Relaxed point defects in Cu4ZnGe2S7 (Cc)

Each is one defect in a periodic cell, named by the atoms that it adds and removes. Nearby atoms may have rearranged, and its site needn't be the most stable one. Unless it was free, the lattice is the bulk crystal's, which may come from another functional.

One interstitial Ge atom (Cu24Ge13S42Zn6, charge +2), loosely relaxed in r2SCAN:
85
Lattice="-0.4346 0 9.6619 8.3063 -9.6439 -0.0083 8.3063 9.6439 -0.0083" pbc="T T T"
S 11.269 -5.24 0.138
S 2.858 -2.187 0.109
S 11.151 1.074 0.123
Ge 9.139 -6.614 0.585
Cu 11.806 -1.019 0.67
Cu 3.428 2.213 0.706
Cu 11.773 5.345 0.65
S 6.43 -1.099 0.831
S 14.68 2.119 0.835
S 6.471 5.32 0.833
Zn 6.854 -5.242 1.429
Zn 7.021 1.095 1.383
Zn 7.027 7.512 1.416
S 9.978 -2.101 1.488
S 1.692 0.885 1.529
S 9.977 4.243 1.503
Ge 10.493 2.141 1.947
Ge 10.554 -4.144 2.022
Ge 2.244 -1.253 2.003
S 13.44 -1.065 2.248
S 5.122 2.167 2.246
S 5.05 -4.219 2.304
Ge 5.75 -2.121 2.707
Ge 14.014 1.044 2.71
Ge 5.758 4.274 2.681
S 8.756 1.089 2.925
S 8.758 -5.266 2.957
S 8.765 7.462 2.965
Cu 9.297 -7.498 3.342
Cu 9.294 -1.082 3.404
Cu 9.278 5.265 3.41
S 12.25 -4.264 3.603
S 3.915 -1.089 3.629
S 12.21 2.139 3.593
S 7.411 -8.519 4.185
Cu 4.448 -5.366 4.221
S 7.417 -2.078 4.207
Cu 12.788 -2.114 4.204
Cu 4.474 1.082 4.182
S 7.394 4.302 4.208
Cu 8.073 2.206 4.815
Cu 8.08 8.666 4.808
Cu 8.039 -4.163 4.877
S 2.633 2.158 4.938
S 10.941 -1.062 4.957
S 10.918 5.348 4.972
Cu 11.579 -5.386 5.493
Cu 3.262 -2.196 5.537
Cu 11.561 1.047 5.51
S 6.212 -5.32 5.649
S 6.211 1.092 5.648
S 6.237 7.53 5.644
Zn 6.736 -7.525 6.168
Zn 6.809 -1.088 6.227
Zn 6.818 5.337 6.21
S 9.783 -4.23 6.311
S 1.454 -1.054 6.334
S 9.753 2.155 6.333
Ge 2.031 1.032 6.742
Ge 10.286 -2.113 6.783
Ge 10.261 4.258 6.778
S 4.912 -2.148 7.091
S 13.219 1.039 7.077
S 4.927 4.253 7.055
Ge 5.479 -4.269 7.492
Ge 13.832 -1.076 7.483
Ge 5.54 2.142 7.511
S 8.558 -7.53 7.67
S 8.55 -1.076 7.766
S 8.543 5.33 7.763
Cu 9.071 -5.248 8.175
Cu 9.064 1.113 8.234
Cu 9.087 7.509 8.206
S 12.006 -2.122 8.405
S 3.686 1.081 8.412
S 11.997 4.274 8.4
Cu 4.389 5.406 8.946
S 7.136 -4.295 9.044
Cu 4.251 -1.075 9.036
S 7.182 2.091 9.035
Cu 12.541 2.13 8.99
S 7.176 8.439 9.02
Cu 7.778 -8.776 9.571
Cu 7.855 -2.206 9.643
Cu 7.871 4.183 9.641

One interstitial Ge atom (Cu24Ge13S42Zn6, charge +1, atomic moments summing to 0.7 μB), loosely relaxed in r2SCAN:
85
Lattice="-0.4346 0 9.6619 8.3063 -9.6439 -0.0083 8.3063 9.6439 -0.0083" pbc="T T T"
S 11.271 -5.215 0.137
S 2.84 -2.195 0.095
S 11.147 1.082 0.12
Ge 9.129 -6.62 0.589
Cu 11.782 -1.015 0.665
Cu 3.437 2.228 0.669
Cu 11.788 5.365 0.66
S 6.434 -1.098 0.848
S 14.677 2.125 0.842
S 6.466 5.299 0.814
Zn 6.917 -5.232 1.417
Zn 7.018 1.092 1.394
Zn 6.986 7.492 1.416
S 9.964 -2.099 1.489
S 1.669 0.955 1.483
S 9.991 4.254 1.509
Ge 10.494 2.15 1.947
Ge 10.541 -4.147 2.017
Ge 2.2 -1.249 2.037
S 13.409 -1.061 2.244
S 5.113 2.164 2.242
S 5.094 -4.224 2.291
Ge 5.784 -2.125 2.743
Ge 14.009 1.042 2.706
Ge 5.758 4.265 2.673
S 8.764 1.09 2.927
S 8.767 -5.252 2.995
S 8.649 7.406 2.98
Cu 9.287 -7.495 3.336
Cu 9.312 -1.075 3.406
Cu 9.264 5.255 3.416
S 12.251 -4.273 3.597
S 12.209 2.148 3.591
S 4.026 -1.104 3.678
S 7.409 -8.522 4.18
Cu 4.461 -5.353 4.208
S 7.466 -2.087 4.231
Cu 12.786 -2.123 4.2
Cu 4.497 1.075 4.188
S 7.38 4.28 4.213
Cu 8.079 2.198 4.819
Cu 8.061 8.66 4.795
Cu 8.053 -4.171 4.897
S 2.638 2.137 4.928
S 10.953 -1.054 4.964
S 10.919 5.346 4.962
Cu 11.583 -5.408 5.484
Cu 3.267 -2.206 5.534
Cu 11.573 1.056 5.514
S 14.529 -2.114 5.643
S 6.212 -5.31 5.653
S 6.224 1.094 5.662
Zn 6.738 -7.516 6.158
Zn 6.802 -1.099 6.223
Zn 6.811 5.334 6.2
S 9.805 -4.232 6.317
S 1.447 -1.062 6.307
S 9.758 2.156 6.334
Ge 2.023 1.02 6.737
Ge 10.286 -2.114 6.783
Ge 10.271 4.261 6.775
S 4.901 -2.122 7.101
S 13.226 1.043 7.081
S 4.927 4.244 7.053
Ge 5.469 -4.24 7.489
Ge 13.833 -1.074 7.49
Ge 5.541 2.134 7.522
S 8.554 -7.527 7.664
S 8.538 5.322 7.748
S 8.552 -1.075 7.765
Cu 9.079 -5.254 8.168
Cu 9.059 1.116 8.232
Cu 9.088 7.507 8.186
S 12.003 -2.113 8.408
S 3.689 1.074 8.411
S 11.995 4.28 8.397
Cu 4.384 5.41 8.934
S 7.131 -4.281 9.009
S 7.183 2.093 9.047
Cu 12.545 2.137 8.994
S 7.173 8.429 9.023
Cu 4.238 -1.076 9.067
Cu 7.737 -8.771 9.558
Cu 7.843 -2.208 9.643
Cu 7.891 4.184 9.642

S in place of one Cu atom (Cu23Ge12S43Zn6, charge +1), loosely relaxed in r2SCAN:
84
Lattice="-0.4346 0 9.6619 8.3063 -9.6439 -0.0083 8.3063 9.6439 -0.0083" pbc="T T T"
S 11.141 -5.341 0.087
S 2.811 -2.119 0.099
S 11.125 1.035 0.126
Cu 3.657 2.28 0.609
Cu 11.769 5.409 0.644
S 8.799 -8.237 0.664
Cu 11.768 -1.07 0.663
S 6.439 -1.103 0.816
S 14.519 2.191 0.845
S 6.436 5.341 0.8
Zn 7.002 7.56 1.303
Zn 6.982 -5.316 1.386
Zn 7.065 1.085 1.357
S 9.957 -2.191 1.479
S 9.977 4.255 1.477
S 2.075 1.089 1.813
Ge 10.49 -4.288 1.933
Ge 10.495 2.151 1.94
Ge 2.261 -1.222 2.034
S 5.106 -4.243 2.246
S 13.421 -1.06 2.228
S 5.207 2.18 2.249
Ge 5.776 -2.158 2.682
Ge 13.968 1.058 2.675
Ge 5.769 4.312 2.672
S 8.734 -5.322 2.922
S 8.774 1.074 2.917
S 8.729 7.514 2.904
Cu 9.285 -1.118 3.373
Cu 9.275 5.317 3.37
Cu 9.248 -7.481 3.486
S 12.213 -4.301 3.551
S 3.959 -1.12 3.637
S 12.176 2.141 3.602
Cu 12.758 -2.149 4.147
S 7.369 -8.556 4.169
Cu 4.468 -5.353 4.183
S 7.414 -2.095 4.205
Cu 4.488 1.071 4.164
S 7.41 4.323 4.198
Cu 8.043 -4.203 4.814
Cu 8.068 2.212 4.791
Cu 8.065 8.635 4.805
S 10.927 -1.081 4.936
S 10.921 5.348 4.938
S 2.673 2.159 4.953
Cu 11.588 -5.364 5.492
Cu 3.258 -2.208 5.544
Cu 11.536 1.028 5.495
S 6.212 -5.356 5.641
S 14.507 -2.141 5.59
S 6.223 1.08 5.638
Zn 6.76 -7.574 6.197
Zn 6.788 -1.12 6.219
Zn 6.806 5.335 6.202
S 9.764 -4.25 6.29
S 1.451 -1.056 6.321
S 9.744 2.167 6.316
Ge 1.972 1.046 6.749
Ge 10.27 -2.145 6.76
Ge 10.266 4.274 6.759
S 13.198 1 7.044
S 4.912 -2.19 7.098
S 4.923 4.251 7.071
Ge 5.519 -4.31 7.502
Ge 13.8 -1.136 7.468
Ge 5.54 2.14 7.492
S 8.583 -7.454 7.621
S 8.543 5.34 7.748
S 8.537 -1.094 7.752
Cu 9.071 -5.321 8.159
Cu 9.071 1.099 8.21
Cu 9.008 7.53 8.208
S 11.963 -2.161 8.387
S 3.694 1.055 8.383
S 11.984 4.283 8.394
Cu 12.487 2.094 8.939
S 7.176 -4.369 9.02
Cu 4.255 -1.095 9.036
S 7.194 2.103 9.012
Cu 4.26 5.34 9.003
S 7.112 8.504 8.95
Cu 7.837 -2.261 9.621
Cu 7.849 4.207 9.633

Cu in place of one S atom (Cu25Ge12S41Zn6, charge +1), relaxed in r2SCAN:
84
Lattice="-0.4346 0 9.6619 8.3063 -9.6439 -0.0083 8.3063 9.6439 -0.0083" pbc="T T T"
Cu 8.309 4.24 -0.002
S 11.156 -5.354 0.112
S 2.799 -2.112 0.064
S 11.172 1.069 0.132
Cu 11.806 5.432 0.633
Cu 11.799 -1.047 0.66
S 6.48 -1.063 0.825
S 14.731 2.135 0.793
S 6.438 5.346 0.81
Cu 3.383 2.326 1.041
Zn 7.102 1.163 1.349
Zn 7.02 -5.308 1.357
S 1.663 1.019 1.413
Zn 7.005 7.548 1.364
S 9.981 -2.159 1.486
S 10.008 4.281 1.488
Ge 10.503 -4.26 1.945
Ge 10.511 2.159 1.947
Ge 2.217 -1.078 1.955
S 5.139 -4.225 2.225
S 13.438 -1.035 2.24
S 5.191 2.167 2.298
Ge 5.759 -2.117 2.692
Ge 14.045 1.084 2.652
Ge 5.758 4.317 2.687
S 8.767 -5.34 2.907
S 8.783 1.098 2.941
S 8.771 7.517 2.899
Cu 9.296 -7.537 3.316
Cu 9.292 -1.102 3.388
Cu 9.306 5.337 3.38
S 12.216 -4.292 3.585
S 3.922 -1.039 3.581
S 12.225 2.156 3.573
S 7.411 -8.523 4.168
Cu 4.483 -5.327 4.158
S 7.417 -2.1 4.201
Cu 12.781 -2.141 4.174
S 7.417 4.357 4.198
Cu 4.477 1.116 4.276
Cu 8.094 -4.209 4.806
Cu 8.052 2.242 4.82
Cu 8.012 8.638 4.765
S 10.943 -1.068 4.943
S 10.949 5.363 4.939
S 2.569 2.1 4.979
Cu 11.598 -5.466 5.507
Cu 3.21 -2.153 5.508
Cu 11.558 1.045 5.488
S 6.225 -5.326 5.614
S 6.209 7.498 5.649
S 6.216 1.136 5.725
Zn 6.786 -7.531 6.187
Zn 6.818 -1.041 6.189
Zn 6.766 5.28 6.241
S 9.787 -4.264 6.309
S 1.399 -1.039 6.265
S 9.755 2.179 6.309
Ge 10.285 -2.154 6.757
Ge 10.278 4.284 6.763
Ge 2.015 1.041 6.897
S 4.916 -2.164 7.033
S 13.213 1.036 7.047
S 4.914 4.193 7.105
Ge 5.541 -4.292 7.48
Ge 13.817 -1.077 7.486
S 8.494 -7.497 7.722
S 8.564 -1.074 7.739
Ge 5.423 2.028 7.696
S 8.547 5.347 7.749
Cu 9.038 7.543 8.119
Cu 9.072 -5.342 8.193
Cu 9.104 1.103 8.222
S 12 -2.151 8.398
S 12.011 4.295 8.382
Cu 3.581 0.917 8.669
S 7.199 -4.313 9.006
S 7.282 2.147 9.04
Cu 12.564 2.136 8.981
Cu 4.269 5.328 8.985
S 7.172 8.531 9.012
Cu 4.366 -1.472 9.114
Cu 7.807 -8.626 9.58
Cu 7.878 -2.216 9.62

Cu in place of one S atom (Cu25Ge12S41Zn6, charge -1), loosely relaxed in r2SCAN:
84
Lattice="-0.4346 0 9.6619 8.3063 -9.6439 -0.0083 8.3063 9.6439 -0.0083" pbc="T T T"
Cu 8.342 4.287 0.005
S 11.158 -5.368 0.105
S 2.809 -2.091 0.058
S 11.198 1.073 0.127
Cu 11.82 5.457 0.611
Cu 11.799 -1.053 0.653
S 6.429 -7.506 0.8
S 6.501 -1.056 0.846
S 6.438 5.333 0.814
Cu 3.39 2.318 1.057
Zn 7.117 1.189 1.335
Zn 7.006 7.535 1.342
Zn 7.025 -5.309 1.357
S 1.643 1.031 1.423
S 9.991 -2.174 1.48
S 10.042 4.303 1.499
Ge 10.506 -4.284 1.94
Ge 2.205 -1.062 1.945
Ge 10.517 2.176 1.928
S 5.141 -4.223 2.222
S 13.441 -1.044 2.23
S 5.2 2.159 2.32
Ge 14.036 1.083 2.645
Ge 5.759 -2.111 2.698
Ge 5.762 4.307 2.695
S 8.766 -5.352 2.906
S 8.799 1.113 2.939
S 8.76 7.514 2.866
Cu 9.318 -7.555 3.367
Cu 9.285 -1.101 3.37
Cu 9.299 5.343 3.394
S 12.206 -4.31 3.591
S 3.922 -1.033 3.581
S 12.219 2.155 3.566
S 7.397 -8.528 4.145
Cu 4.469 -5.33 4.149
Cu 12.762 -2.152 4.158
S 7.417 -2.094 4.214
S 7.422 4.359 4.204
Cu 4.461 1.116 4.295
Cu 7.982 8.628 4.728
Cu 8.098 -4.207 4.802
Cu 8.04 2.237 4.831
S 10.93 -1.079 4.937
S 10.951 5.381 4.942
S 2.551 2.075 5.035
Cu 11.599 -5.476 5.507
Cu 3.209 -2.122 5.501
Cu 11.552 1.037 5.466
S 6.215 -5.315 5.607
S 14.494 -2.159 5.627
S 6.219 1.149 5.749
Zn 6.765 -7.538 6.157
S 1.342 -1.058 6.227
Zn 6.81 -1.014 6.196
S 9.79 -4.275 6.311
S 9.777 2.193 6.296
Zn 6.75 5.266 6.259
Ge 10.276 -2.164 6.76
Ge 10.28 4.298 6.753
S 4.916 -2.151 7.044
Ge 1.988 0.978 6.995
S 13.192 1.031 7.037
S 4.933 4.167 7.112
Ge 5.537 -4.278 7.474
Ge 13.813 -1.08 7.468
S 8.417 -7.495 7.699
S 8.567 -1.065 7.745
S 8.555 5.355 7.741
Ge 5.45 1.987 7.809
Cu 9.044 7.555 8.127
Cu 9.064 -5.356 8.192
Cu 9.151 1.106 8.19
S 11.998 -2.155 8.393
S 12.019 4.296 8.378
Cu 3.578 0.933 8.655
S 7.195 -4.311 8.998
Cu 12.574 2.148 8.972
Cu 4.275 5.321 8.973
S 7.164 8.526 8.995
Cu 4.385 -1.45 9.128
S 7.371 2.172 9.068
Cu 7.806 -8.635 9.572
Cu 7.879 -2.217 9.616

Cu in place of one S atom (Cu25Ge12S41Zn6, charge -3), loosely relaxed in r2SCAN:
84
Lattice="-0.4346 0 9.6619 8.3063 -9.6439 -0.0083 8.3063 9.6439 -0.0083" pbc="T T T"
Cu 8.312 4.304 0.019
S 2.854 -2.052 0.078
S 11.218 1.098 0.13
Cu 11.725 -1.071 0.646
Cu 11.815 5.477 0.606
S 6.423 -7.475 0.805
S 6.39 -0.988 0.79
S 6.383 5.315 0.821
Cu 3.328 2.306 1.297
Zn 7.078 -5.283 1.403
Zn 7.071 1.198 1.355
Zn 6.961 7.501 1.354
S 9.883 -2.032 1.532
S 1.558 1.017 1.507
S 10.049 4.308 1.477
Ge 10.582 -4.286 1.628
Ge 2.176 -1.056 1.949
Ge 10.505 2.182 1.926
S 5.142 -4.193 2.2
S 13.406 -1.033 2.22
S 5.216 2.181 2.423
Ge 14.034 1.083 2.63
Ge 5.737 -2.071 2.659
Ge 5.729 4.351 2.769
S 8.762 -5.306 2.916
S 8.739 7.49 2.864
S 8.774 1.171 2.951
Cu 9.308 -7.474 3.395
Cu 9.244 -1.037 3.445
Cu 9.347 5.352 3.359
S 3.9 -1.023 3.584
S 12.22 2.175 3.559
S 12.257 -4.296 3.672
S 7.37 -8.525 4.144
Cu 4.501 -5.302 4.139
S 7.377 -2.07 4.202
Cu 12.767 -2.137 4.158
S 7.488 4.38 4.176
Cu 4.44 1.108 4.357
Cu 7.99 8.643 4.71
Cu 8.112 -4.171 4.775
Cu 8.061 2.274 4.856
S 10.972 5.387 4.942
S 10.924 -1.078 4.961
S 2.536 2.084 5.072
Cu 11.621 -5.467 5.548
Cu 3.245 -2.121 5.517
Cu 11.531 1.051 5.452
S 6.225 -5.28 5.618
S 14.501 -2.111 5.632
S 6.262 1.151 5.73
Zn 6.677 -7.539 6.123
S 1.34 -1.094 6.226
Zn 6.789 -1.018 6.195
Zn 6.863 5.337 6.187
S 9.768 -4.284 6.312
S 9.781 2.214 6.329
Ge 10.262 -2.188 6.777
Ge 10.304 4.32 6.77
Ge 1.97 0.935 6.999
S 5.095 4.21 7.003
S 4.904 -2.098 7.087
S 13.142 1.01 7.057
Ge 5.567 -4.228 7.497
Ge 13.787 -1.105 7.499
S 8.322 -7.592 7.641
S 8.553 -1.056 7.732
Ge 5.492 2.016 7.758
S 8.586 5.376 7.761
Cu 9.032 -5.476 8.203
Cu 9.15 1.104 8.22
Cu 9.061 7.586 8.182
S 11.983 -2.22 8.436
S 12.033 4.324 8.384
Cu 3.449 1.53 8.615
Cu 4.257 5.23 8.908
S 7.252 -4.297 9.014
Cu 4.228 -0.919 8.952
Cu 12.585 2.181 8.972
S 7.146 8.51 9.025
S 7.369 2.174 9.089
S 2.697 3.604 9.181
Cu 7.782 -8.64 9.58
Cu 7.819 -2.151 9.645

Cu in place of one S atom (Cu25Ge12S41Zn6, charge -2, atomic moments summing to 0.8 μB), loosely relaxed in r2SCAN:
84
Lattice="-0.4346 0 9.6619 8.3063 -9.6439 -0.0083 8.3063 9.6439 -0.0083" pbc="T T T"
Cu 8.317 4.298 0.009
S 2.847 -2.057 0.068
S 11.203 1.087 0.123
Cu 11.75 -1.06 0.637
Cu 11.809 5.47 0.6
S 6.42 -7.475 0.796
S 6.449 -0.999 0.809
S 6.403 5.327 0.826
Zn 7.054 -5.282 1.374
Zn 7.103 1.199 1.357
Cu 3.328 2.293 1.355
Zn 6.98 7.521 1.355
S 9.954 -2.156 1.459
S 1.56 1.005 1.478
S 10.041 4.306 1.481
Ge 10.597 -4.371 1.758
Ge 2.184 -1.068 1.948
Ge 10.513 2.181 1.921
S 5.139 -4.192 2.196
S 13.414 -1.032 2.218
S 5.239 2.179 2.421
Ge 14.031 1.088 2.624
Ge 5.738 -2.075 2.662
Ge 5.762 4.343 2.76
S 8.755 -5.326 2.901
S 8.805 1.118 2.942
S 8.746 7.504 2.878
Cu 9.287 -1.106 3.35
Cu 9.295 -7.501 3.374
Cu 9.33 5.353 3.367
S 3.905 -1.014 3.577
S 12.221 2.177 3.553
S 12.269 -4.296 3.668
S 7.363 -8.518 4.144
Cu 4.474 -5.297 4.125
S 7.395 -2.071 4.182
Cu 12.782 -2.132 4.163
S 7.484 4.359 4.197
Cu 4.438 1.11 4.359
Cu 8.017 8.661 4.736
Cu 8.1 -4.178 4.777
Cu 8.05 2.231 4.836
S 10.925 -1.084 4.934
S 10.96 5.404 4.944
S 2.529 2.097 5.046
Cu 11.533 1.042 5.438
Cu 11.618 -5.466 5.529
Cu 3.234 -2.102 5.507
S 6.201 -5.267 5.604
S 14.523 -2.122 5.624
S 6.234 1.146 5.762
Zn 6.666 -7.522 6.119
Zn 6.809 -1.024 6.185
Zn 6.833 5.313 6.214
S 9.772 -4.278 6.301
S 1.366 -1.043 6.256
S 9.782 2.21 6.307
Ge 10.271 -2.178 6.758
Ge 10.295 4.316 6.757
Ge 1.958 1.015 7.006
S 13.143 1.01 7.043
S 5.039 4.204 7.036
S 4.91 -2.098 7.066
Ge 5.541 -4.229 7.485
Ge 13.799 -1.098 7.478
S 8.31 -7.538 7.649
S 8.566 -1.059 7.726
Ge 5.463 2.019 7.793
S 8.581 5.375 7.757
Cu 9.024 -5.424 8.172
Cu 9.147 1.108 8.196
Cu 9.054 7.581 8.17
S 11.991 -2.197 8.405
S 12.027 4.316 8.376
Cu 3.391 1.589 8.7
Cu 4.269 5.259 8.932
S 7.214 -4.291 8.997
Cu 4.29 -1.052 9.024
Cu 12.574 2.168 8.965
S 7.146 8.517 9.012
S 7.367 2.169 9.082
S 10.887 -5.826 9.402
Cu 7.773 -8.632 9.564
Cu 7.843 -2.174 9.622

Cu in place of one Ge atom (Cu25Ge11S42Zn6, charge -3), relaxed in r2SCAN:
84
Lattice="-0.4346 0 9.6619 8.3063 -9.6439 -0.0083 8.3063 9.6439 -0.0083" pbc="T T T"
S 11.17 -5.356 0.107
S 2.836 -2.176 0.125
S 11.193 1.074 0.117
Cu 3.493 2.154 0.619
Cu 11.784 -1.041 0.686
Cu 11.803 5.366 0.667
S 6.45 -7.533 0.821
S 6.418 -1.067 0.825
S 6.44 5.326 0.812
Zn 7.085 1.18 1.342
Zn 7.028 -5.331 1.385
Zn 7.019 7.501 1.377
S 9.97 -2.175 1.492
S 1.682 1.026 1.51
S 9.995 4.262 1.505
Ge 10.516 -4.288 1.928
Ge 2.202 -1.084 1.944
Ge 10.48 2.14 1.926
S 5.122 2.169 2.233
S 5.142 -4.267 2.255
S 13.446 -1.046 2.251
Ge 5.751 -2.131 2.669
Ge 14.05 1.077 2.685
Ge 5.747 4.265 2.673
S 8.777 -5.371 2.909
S 8.761 7.503 2.921
S 8.79 1.082 2.956
Cu 9.334 -7.565 3.423
Cu 9.272 -1.118 3.398
Cu 9.273 5.306 3.402
S 12.21 -4.292 3.568
S 3.91 -1.069 3.576
S 12.22 2.136 3.581
S 7.416 -8.516 4.195
Cu 4.47 -5.354 4.195
S 7.4 -2.147 4.191
Cu 12.774 -2.141 4.194
Cu 4.507 1.059 4.186
S 7.391 4.332 4.21
Cu 8.073 -4.233 4.796
Cu 8.024 2.196 4.827
Cu 8.08 8.663 4.798
S 10.926 -1.08 4.968
S 2.642 2.136 4.997
S 10.936 5.363 4.96
Cu 11.601 -5.354 5.513
Cu 3.274 -2.161 5.52
Cu 11.548 1.048 5.509
S 14.541 -2.098 5.631
S 6.222 1.1 5.622
S 6.221 -5.352 5.654
Zn 6.828 -7.545 6.228
Zn 6.803 -0.971 6.153
S 9.747 -4.265 6.316
S 1.448 -1.032 6.321
S 9.743 2.171 6.333
Zn 6.688 5.28 6.257
Ge 10.25 -2.16 6.793
Ge 10.248 4.276 6.775
Ge 2.069 1.052 6.872
S 4.945 -2.155 7.078
S 13.227 1.045 7.063
S 4.891 4.297 7.09
Ge 5.528 -4.262 7.503
Ge 13.824 -1.083 7.49
Cu 5.531 2.154 7.52
S 8.545 -7.522 7.753
S 8.548 -1.06 7.753
S 8.532 5.337 7.757
Cu 9.07 -5.324 8.228
Cu 9.068 7.526 8.201
Cu 9.051 1.127 8.262
S 11.988 -2.113 8.414
S 3.71 1.065 8.381
S 12.014 4.291 8.396
S 7.188 -4.32 9.034
Cu 4.228 -1.061 9.011
Cu 12.584 2.148 9.001
Cu 4.268 5.358 8.975
S 7.181 8.525 9.027
S 7.192 2.083 9.052
Cu 7.877 -8.661 9.64
Cu 7.833 -2.192 9.635
Cu 7.854 4.148 9.643

Cu in place of one Ge atom (Cu25Ge11S42Zn6, charge -2, atomic moments summing to 0.9 μB), relaxed in r2SCAN:
84
Lattice="-0.4346 0 9.6619 8.3063 -9.6439 -0.0083 8.3063 9.6439 -0.0083" pbc="T T T"
S 11.165 -5.363 0.111
S 2.833 -2.174 0.133
S 11.198 1.068 0.124
Cu 11.795 -1.053 0.668
Cu 3.489 2.155 0.653
Cu 11.804 5.367 0.668
S 6.449 -7.527 0.821
S 6.421 -1.085 0.825
S 6.44 5.31 0.802
Zn 7.024 -5.325 1.382
Zn 7.077 1.14 1.357
Zn 7.028 7.499 1.366
S 9.977 -2.174 1.49
S 1.668 1.029 1.517
S 9.999 4.246 1.498
Ge 10.51 -4.286 1.926
Ge 2.194 -1.076 1.946
Ge 10.495 2.132 1.936
S 13.453 -1.056 2.242
S 5.13 2.152 2.247
S 5.142 -4.258 2.256
Ge 5.745 -2.126 2.679
Ge 14.054 1.068 2.674
Ge 5.742 4.256 2.669
S 8.774 -5.36 2.911
S 8.762 7.502 2.921
S 8.793 1.076 2.952
Cu 9.32 -7.556 3.423
Cu 9.269 -1.127 3.396
Cu 9.281 5.305 3.39
S 12.212 -4.289 3.555
S 3.906 -1.062 3.585
S 12.228 2.136 3.577
S 7.409 -8.523 4.196
Cu 4.473 -5.353 4.191
S 7.385 -2.114 4.214
Cu 12.78 -2.141 4.188
Cu 4.495 1.066 4.226
S 7.395 4.338 4.193
Cu 8.067 -4.214 4.788
Cu 8.037 2.202 4.813
Cu 8.079 8.658 4.801
S 10.93 -1.079 4.957
S 2.629 2.147 4.996
S 10.938 5.363 4.952
Cu 11.58 -5.353 5.517
Cu 3.268 -2.166 5.52
Cu 11.557 1.044 5.503
S 14.541 -2.107 5.634
S 6.221 1.152 5.648
S 6.222 -5.343 5.65
Zn 6.822 -7.537 6.224
Zn 6.785 -0.953 6.182
Zn 6.709 5.284 6.238
S 9.737 -4.257 6.315
S 1.452 -1.027 6.322
S 9.754 2.173 6.328
Ge 10.254 -2.151 6.779
Ge 10.262 4.277 6.768
Ge 2.049 1.059 6.87
S 4.935 -2.151 7.082
S 13.227 1.043 7.066
S 4.894 4.276 7.051
Ge 5.53 -4.26 7.499
Ge 13.829 -1.081 7.49
Cu 5.54 2.171 7.569
S 8.54 5.338 7.75
S 8.543 -7.515 7.755
S 8.547 -1.06 7.756
Cu 9.065 -5.32 8.227
Cu 9.074 7.527 8.2
Cu 9.067 1.125 8.256
S 11.995 -2.14 8.398
S 3.678 1.058 8.405
S 12.014 4.294 8.392
S 7.184 -4.318 9.03
Cu 4.23 -1.071 9.02
Cu 12.583 2.152 9.001
Cu 4.273 5.337 8.956
S 7.185 8.527 9.021
S 7.204 2.063 9.067
Cu 7.87 -8.658 9.639
Cu 7.84 -2.201 9.635
Cu 7.864 4.147 9.629

Zn in place of one S atom (Cu24Ge12S41Zn7, charge +2), relaxed in r2SCAN:
84
Lattice="-0.4346 0 9.6619 8.3063 -9.6439 -0.0083 8.3063 9.6439 -0.0083" pbc="T T T"
Cu 8.281 -8.621 0.073
S 11.118 -5.352 0.122
S 2.824 -2.152 0.137
S 11.131 1.073 0.14
Cu 3.5 2.191 0.598
Cu 11.765 -1.028 0.699
Cu 11.76 5.38 0.68
S 6.417 -1.1 0.836
S 14.718 2.125 0.848
S 6.433 5.348 0.82
Zn 6.96 -5.309 1.405
Zn 7.033 1.082 1.381
Zn 7.005 7.545 1.417
S 9.947 -2.154 1.502
S 1.747 1.024 1.498
S 9.953 4.258 1.508
Ge 10.47 -4.249 1.922
Ge 2.18 -1.12 1.979
Ge 10.481 2.154 1.959
S 5.106 2.208 2.198
S 5.088 -4.25 2.281
S 13.413 -1.043 2.274
Ge 5.74 -2.151 2.701
Ge 14.005 1.074 2.707
Ge 5.772 4.315 2.683
S 8.749 1.077 2.937
Cu 9.007 -7.485 3.043
S 8.74 -5.293 2.978
S 8.748 7.511 2.961
Cu 9.274 -1.107 3.409
Cu 9.273 5.314 3.411
S 12.215 -4.26 3.536
S 3.882 -1.086 3.625
S 12.193 2.15 3.611
Cu 4.723 0.986 4.01
S 7.388 -8.54 4.23
Cu 4.459 -5.35 4.217
S 7.391 -2.088 4.22
Cu 12.766 -2.119 4.211
S 7.393 4.32 4.221
Zn 2.66 2.363 4.601
Cu 8.071 2.216 4.817
Cu 8.024 -4.175 4.861
Cu 8.058 8.648 4.871
S 10.91 -1.077 4.979
S 10.923 5.363 4.967
Cu 11.634 -5.046 5.516
Cu 11.55 1.034 5.528
Cu 3.217 -2.171 5.555
S 6.204 -5.343 5.678
S 14.505 -2.121 5.678
S 6.208 1.092 5.678
Zn 6.776 -1.132 6.246
Zn 6.791 5.326 6.232
Zn 6.795 -7.525 6.27
S 9.741 2.175 6.341
S 9.717 -4.262 6.362
S 1.438 -1.038 6.371
Ge 1.976 1.097 6.729
Ge 10.269 -2.13 6.816
Ge 10.274 4.281 6.785
S 4.892 -2.181 7.108
S 13.206 1.05 7.093
S 4.885 4.245 7.103
Ge 5.498 -4.298 7.535
Ge 13.816 -1.058 7.538
Ge 5.491 2.121 7.544
S 8.549 -7.542 7.796
S 8.526 -1.077 7.778
S 8.535 5.35 7.762
Cu 9.017 -5.359 8.236
Cu 9.05 1.119 8.235
Cu 9.028 7.526 8.244
S 11.988 -2.136 8.441
S 3.669 1.035 8.409
S 11.981 4.274 8.427
Cu 4.243 -1.101 9.047
S 7.168 2.108 9.035
Cu 12.544 2.125 9.03
Cu 4.237 5.35 9.039
S 7.155 -4.334 9.06
S 7.171 8.552 9.07
Cu 7.828 -2.223 9.645
Cu 7.842 4.209 9.64
